Relaxed structures from a DFT study of HexSH adsorbed on hydroxylated monoclinic HfO2(-111), with 2.3 terminal OH and 2.3 bridging OH per nm²

They can include metastable forms and reference structures, such as a clean host or a free molecule. Learned potentials proposed many of the starting structures, and made any amorphous part.

A slab (C6H26Hf36O78S), relaxed in r2SCAN+rVV10 with the first 45 atoms held:
147
Lattice="11.8704 0 0 -4.9449 11.0328 0 0 0 35" pbc="T T F"
H 5.751 0.775 5.004
H 0.148 4.439 5
H 6.411 8.122 5.001
O 6.536 0.742 5.556
O 0.933 4.409 5.553
O 7.196 8.091 5.554
H 7.313 2.317 5.789
H 1.708 5.995 5.787
H -3.897 9.674 5.787
O 7.827 3.063 6.194
O 2.221 6.74 6.193
O -3.384 10.418 6.194
O 10.59 0.437 6.717
O 4.985 4.115 6.717
O -0.62 7.793 6.717
O 4.18 0.523 6.891
O -1.425 4.201 6.891
O 4.84 7.878 6.891
O 1.743 1.992 7.309
Hf 9.5 2.307 7.263
O 8.008 5.67 7.308
Hf 3.895 5.984 7.263
O 2.403 9.348 7.307
Hf -1.71 9.662 7.263
Hf 6.26 0.164 7.485
O 8.253 0.694 7.528
Hf 3.756 2.563 7.468
Hf 0.655 3.841 7.484
O 2.648 4.372 7.528
Hf -1.849 6.241 7.467
Hf 6.92 7.519 7.484
O -2.957 8.05 7.527
Hf 4.416 9.918 7.467
Hf 0.508 0.409 7.787
Hf 6.774 4.087 7.787
Hf 1.168 7.764 7.787
O 5.817 2.115 8.188
O 0.213 5.793 8.187
O 6.478 9.47 8.187
O -0.555 2.245 8.378
O 5.71 5.923 8.378
O 0.104 9.6 8.378
O 8.502 3.201 8.729
O 2.897 6.879 8.728
O -2.708 10.556 8.728
O 3.7 2.773 9.436
O -1.905 6.451 9.439
O 4.362 10.12 9.433
O 6.612 0.15 9.782
O 1.008 3.833 9.793
O 7.281 7.504 9.795
O 0.206 0.298 9.94
O 6.469 3.977 9.94
O 0.866 7.654 9.942
Hf 5.487 1.98 10.299
Hf -0.126 5.665 10.316
Hf 6.158 9.329 10.295
Hf -0.267 2.281 10.542
Hf 6 5.958 10.542
Hf 0.393 9.633 10.544
O 4.222 0.416 10.608
O -1.385 4.089 10.611
O 4.884 7.77 10.61
O 9.625 1.679 10.676
O 4.019 5.36 10.679
Hf 2.906 7.174 10.749
O -1.581 9.038 10.689
Hf -2.699 10.852 10.75
Hf 8.51 3.492 10.75
Hf 8.362 0.116 10.977
Hf 2.756 3.796 10.99
Hf -2.829 7.465 11.012
O 1.768 1.8 11.349
O 8.032 5.47 11.358
O 2.43 9.151 11.35
O 7.23 1.945 11.505
O 1.632 5.629 11.521
O -3.97 9.304 11.514
O 5.212 10.358 11.845
O 4.546 3 11.862
O -1.06 6.661 11.882
O -0.277 2.549 12.573
O 5.979 6.222 12.572
O 0.392 9.921 12.569
O 8.8 3.507 12.905
O 3.203 7.211 12.914
O -2.414 10.902 12.91
O 2.421 3.661 13.093
O -3.186 7.335 13.112
O 3.091 11.018 13.075
Hf 1.469 1.686 13.505
Hf 7.726 5.354 13.497
Hf 2.127 9.044 13.506
O 5.597 1.406 13.771
Hf 7.591 1.923 13.787
Hf 4.49 3.216 13.833
O -0.007 5.072 13.803
Hf 1.981 5.614 13.784
O 6.252 8.754 13.75
Hf -3.622 9.296 13.789
Hf 5.153 10.57 13.806
Hf -1.128 6.897 13.912
O 0.237 0.102 13.999
Hf -1.268 3.468 14.033
O 6.51 3.773 14.003
Hf 5.001 7.156 14.03
O 0.912 7.457 13.979
Hf -0.604 10.832 14.03
O 9.665 1.572 14.412
O 4.048 5.26 14.403
O -1.562 8.966 14.372
O 3.253 1.664 14.575
O 9.49 5.3 14.551
O 3.917 9.027 14.574
O 0.412 2.7 15.107
O 6.675 6.399 15.102
O 1.067 10.062 15.094
H 0.935 3.436 15.505
H 7.191 7.162 15.477
H 1.595 10.806 15.493
O 7.341 1.269 15.715
O -3.894 8.698 15.73
O 1.738 5.03 15.761
H 8.164 1.203 16.208
H 2.566 4.964 16.247
H 5.402 2.683 16.297
H -3.092 8.697 16.26
H 7.769 3.65 16.521
H 0.303 5.94 16.618
H 4.955 4.354 16.745
S -0.609 6.957 16.683
H -1.625 4.139 16.782
H 8.992 6.306 16.88
C 5.153 3.35 17.133
H 7.279 5.123 17.316
C 7.551 4.081 17.505
C -2.011 6.119 17.513
H 4.247 2.963 17.603
C -1.831 4.63 17.742
C 6.342 3.362 18.092
H 6.61 2.33 18.339
C 8.8 3.992 18.375
H -0.951 4.456 18.369
H -2.163 6.629 18.467
H 9.021 2.94 18.584
H 6.054 3.847 19.031
H 8.609 4.461 19.348

A slab (C6H26Hf36O78S), relaxed in r2SCAN+rVV10 with the first 45 atoms held:
147
Lattice="11.8704 0 0 -4.9449 11.0328 0 0 0 35" pbc="T T F"
H 5.751 0.775 5.004
H 0.148 4.439 5
H 6.411 8.122 5.001
O 6.536 0.742 5.556
O 0.933 4.409 5.553
O 7.196 8.091 5.554
H 7.313 2.317 5.789
H 1.708 5.995 5.787
H -3.897 9.674 5.787
O 7.827 3.063 6.194
O 2.221 6.74 6.193
O -3.384 10.418 6.194
O 10.59 0.437 6.717
O 4.985 4.115 6.717
O -0.62 7.793 6.717
O 4.18 0.523 6.891
O -1.425 4.201 6.891
O 4.84 7.878 6.891
O 1.743 1.992 7.309
Hf 9.5 2.307 7.263
O 8.008 5.67 7.308
Hf 3.895 5.984 7.263
O 2.403 9.348 7.307
Hf -1.71 9.662 7.263
Hf 6.26 0.164 7.485
O 8.253 0.694 7.528
Hf 3.756 2.563 7.468
Hf 0.655 3.841 7.484
O 2.648 4.372 7.528
Hf -1.849 6.241 7.467
Hf 6.92 7.519 7.484
O -2.957 8.05 7.527
Hf 4.416 9.918 7.467
Hf 0.508 0.409 7.787
Hf 6.774 4.087 7.787
Hf 1.168 7.764 7.787
O 5.817 2.115 8.188
O 0.213 5.793 8.187
O 6.478 9.47 8.187
O -0.555 2.245 8.378
O 5.71 5.923 8.378
O 0.104 9.6 8.378
O 8.502 3.201 8.729
O 2.897 6.879 8.728
O -2.708 10.556 8.728
O 3.698 2.768 9.433
O -1.906 6.453 9.441
O 4.362 10.122 9.435
O 6.614 0.146 9.784
O 1.004 3.834 9.79
O 7.28 7.505 9.796
O 0.205 0.296 9.941
O 6.47 3.978 9.938
O 0.865 7.654 9.942
Hf 5.491 1.976 10.294
Hf -0.128 5.667 10.317
Hf 6.157 9.329 10.297
Hf -0.268 2.28 10.539
Hf 5.999 5.959 10.544
Hf 0.393 9.631 10.546
O 4.223 0.414 10.612
O -1.386 4.09 10.613
O 4.884 7.77 10.61
O 9.627 1.679 10.679
O 4.018 5.361 10.675
Hf 2.907 7.175 10.75
O -1.583 9.036 10.687
Hf -2.699 10.849 10.749
Hf 8.509 3.493 10.751
Hf 8.363 0.115 10.985
Hf 2.753 3.798 10.979
Hf -2.832 7.465 11.016
O 1.769 1.799 11.343
O 8.03 5.471 11.359
O 2.432 9.149 11.354
O 7.233 1.946 11.5
O 1.629 5.63 11.519
O -3.971 9.303 11.518
O 4.548 3.01 11.842
O -1.061 6.663 11.89
O 5.21 10.352 11.853
O -0.27 2.555 12.568
O 5.977 6.222 12.577
O 0.388 9.904 12.571
O 8.792 3.513 12.908
O 3.204 7.204 12.916
O -2.415 10.904 12.911
O 2.423 3.661 13.08
O -3.188 7.331 13.118
O 3.084 11.013 13.085
Hf 1.472 1.686 13.496
Hf 7.725 5.353 13.502
Hf 2.127 9.04 13.509
O 5.592 1.401 13.728
Hf 7.587 1.926 13.796
Hf 4.493 3.213 13.804
O -0.007 5.075 13.807
Hf 1.984 5.612 13.779
O 6.255 8.751 13.768
Hf -3.623 9.296 13.797
Hf 5.15 10.565 13.817
Hf -1.133 6.892 13.918
O 0.238 0.105 14.003
Hf -1.267 3.467 14.027
O 6.501 3.773 14.006
Hf 5.003 7.148 14.042
O 0.913 7.452 13.994
Hf -0.602 10.834 14.024
O 9.663 1.57 14.379
O 4.051 5.249 14.409
O -1.562 8.965 14.368
O 3.261 1.673 14.574
O 9.495 5.293 14.559
O 3.915 9.015 14.576
O 0.424 2.708 15.091
O 6.68 6.388 15.109
O 1.07 10.076 15.091
H 0.951 3.449 15.479
H 7.202 7.136 15.498
H 1.584 10.823 15.497
O 7.291 1.344 15.726
O -3.874 8.707 15.743
O 1.751 5.017 15.755
H 2.592 4.954 16.217
H -3.044 8.679 16.228
H 8.056 1.304 16.306
H 9.963 0.166 16.507
H 0.447 6.092 16.643
H 9.673 2.6 16.696
S -0.462 7.109 16.69
H 9.184 5.05 16.869
H 0.027 1.601 17.23
H -0.334 4.128 17.277
C 10.38 0.109 17.52
H 6.145 10.314 17.54
C 10.076 2.616 17.72
C -2.179 5.112 17.834
C 11.031 1.439 17.877
C -1.167 3.981 17.975
C -1.593 6.503 17.999
H -2.389 7.251 18.022
H 4.603 10.9 18.188
H 9.206 2.483 18.378
H 8.917 4.995 18.603
H -0.47 1.405 18.908
H -1.041 6.592 18.938
H -0.726 4.004 18.979

A slab (C6H26Hf36O78S), relaxed in r2SCAN+rVV10 with the first 45 atoms held:
147
Lattice="11.8704 0 0 -4.9449 11.0328 0 0 0 35" pbc="T T F"
H 5.751 0.775 5.004
H 0.148 4.439 5
H 6.411 8.122 5.001
O 6.536 0.742 5.556
O 0.933 4.409 5.553
O 7.196 8.091 5.554
H 7.313 2.317 5.789
H 1.708 5.995 5.787
H -3.897 9.674 5.787
O 7.827 3.063 6.194
O 2.221 6.74 6.193
O -3.384 10.418 6.194
O 10.59 0.437 6.717
O 4.985 4.115 6.717
O -0.62 7.793 6.717
O 4.18 0.523 6.891
O -1.425 4.201 6.891
O 4.84 7.878 6.891
O 1.743 1.992 7.309
Hf 9.5 2.307 7.263
O 8.008 5.67 7.308
Hf 3.895 5.984 7.263
O 2.403 9.348 7.307
Hf -1.71 9.662 7.263
Hf 6.26 0.164 7.485
O 8.253 0.694 7.528
Hf 3.756 2.563 7.468
Hf 0.655 3.841 7.484
O 2.648 4.372 7.528
Hf -1.849 6.241 7.467
Hf 6.92 7.519 7.484
O -2.957 8.05 7.527
Hf 4.416 9.918 7.467
Hf 0.508 0.409 7.787
Hf 6.774 4.087 7.787
Hf 1.168 7.764 7.787
O 5.817 2.115 8.188
O 0.213 5.793 8.187
O 6.478 9.47 8.187
O -0.555 2.245 8.378
O 5.71 5.923 8.378
O 0.104 9.6 8.378
O 8.502 3.201 8.729
O 2.897 6.879 8.728
O -2.708 10.556 8.728
O 3.699 2.774 9.437
O -1.904 6.452 9.439
O 4.363 10.121 9.433
O 6.613 0.148 9.781
O 1.009 3.831 9.794
O 7.281 7.505 9.794
O 0.208 0.298 9.94
O 6.468 3.977 9.939
O 0.866 7.654 9.943
Hf 5.486 1.979 10.299
Hf -0.126 5.664 10.316
Hf 6.158 9.329 10.296
Hf -0.265 2.28 10.54
Hf 5.998 5.959 10.538
Hf 0.395 9.634 10.546
O 4.222 0.414 10.607
O -1.384 4.087 10.611
O 4.882 7.771 10.607
O 9.627 1.678 10.674
Hf 8.51 3.489 10.749
O 4.018 5.36 10.678
Hf 2.906 7.174 10.749
O -1.579 9.037 10.691
Hf -2.697 10.85 10.751
Hf 8.362 0.116 10.979
Hf 2.756 3.796 10.993
Hf -2.829 7.466 11.011
O 1.773 1.798 11.354
O 8.032 5.469 11.352
O 2.431 9.152 11.352
O 7.229 1.942 11.5
O 1.63 5.628 11.52
O -3.968 9.305 11.514
O 5.213 10.359 11.847
O 4.543 2.999 11.864
O -1.063 6.654 11.885
O -0.267 2.55 12.572
O 5.976 6.227 12.564
O 0.396 9.927 12.572
O 8.799 3.495 12.896
O 3.201 7.211 12.916
O -2.408 10.898 12.915
O 2.421 3.666 13.104
O -3.182 7.337 13.109
O 3.093 11.019 13.08
Hf 1.477 1.683 13.507
Hf 7.723 5.352 13.484
Hf 2.128 9.045 13.507
O 5.599 1.407 13.773
Hf 7.593 1.924 13.793
Hf 4.49 3.217 13.836
O -0.002 5.074 13.822
Hf 1.984 5.625 13.788
O 6.257 8.758 13.752
Hf -3.615 9.293 13.798
Hf 5.157 10.569 13.808
Hf -1.135 6.889 13.913
O 0.244 0.103 14.005
Hf -1.267 3.461 14.023
O 6.51 3.775 13.994
Hf 5.007 7.157 14.027
O 0.903 7.465 13.978
Hf -0.6 10.832 14.037
O 9.675 1.573 14.411
O 4.058 5.261 14.407
O -1.549 8.96 14.382
O 9.484 5.282 14.526
O 3.256 1.663 14.58
O 3.921 9.024 14.572
O 0.417 2.706 15.113
O 6.692 6.405 15.079
O 1.076 10.067 15.102
H 0.931 3.436 15.519
H 7.215 7.162 15.462
H 1.599 10.81 15.504
O 7.346 1.319 15.726
O -3.881 8.677 15.729
O 1.759 5.159 15.79
H 8.156 1.274 16.241
H 5.597 3.034 16.215
H 2.606 5.118 16.246
H -3.075 8.624 16.251
H 0.504 6.405 16.485
H -1.771 4.608 16.629
H 7.78 4.143 16.713
S -0.778 6.798 16.746
H 4.092 3.565 17.038
H 5.705 5.446 17.038
C 5.161 3.368 17.163
C -1.285 5.168 17.431
H 8.11 6.422 17.589
C 7.428 4.375 17.726
C 5.916 4.587 17.679
H -0.356 4.669 17.701
H 5.259 2.511 17.834
H 7.649 3.492 18.34
C 8.184 5.58 18.289
C -2.221 5.296 18.628
H 5.558 4.839 18.684
H 9.7 4.354 19.185
H 7.681 5.906 19.205
H -1.831 6.069 19.295
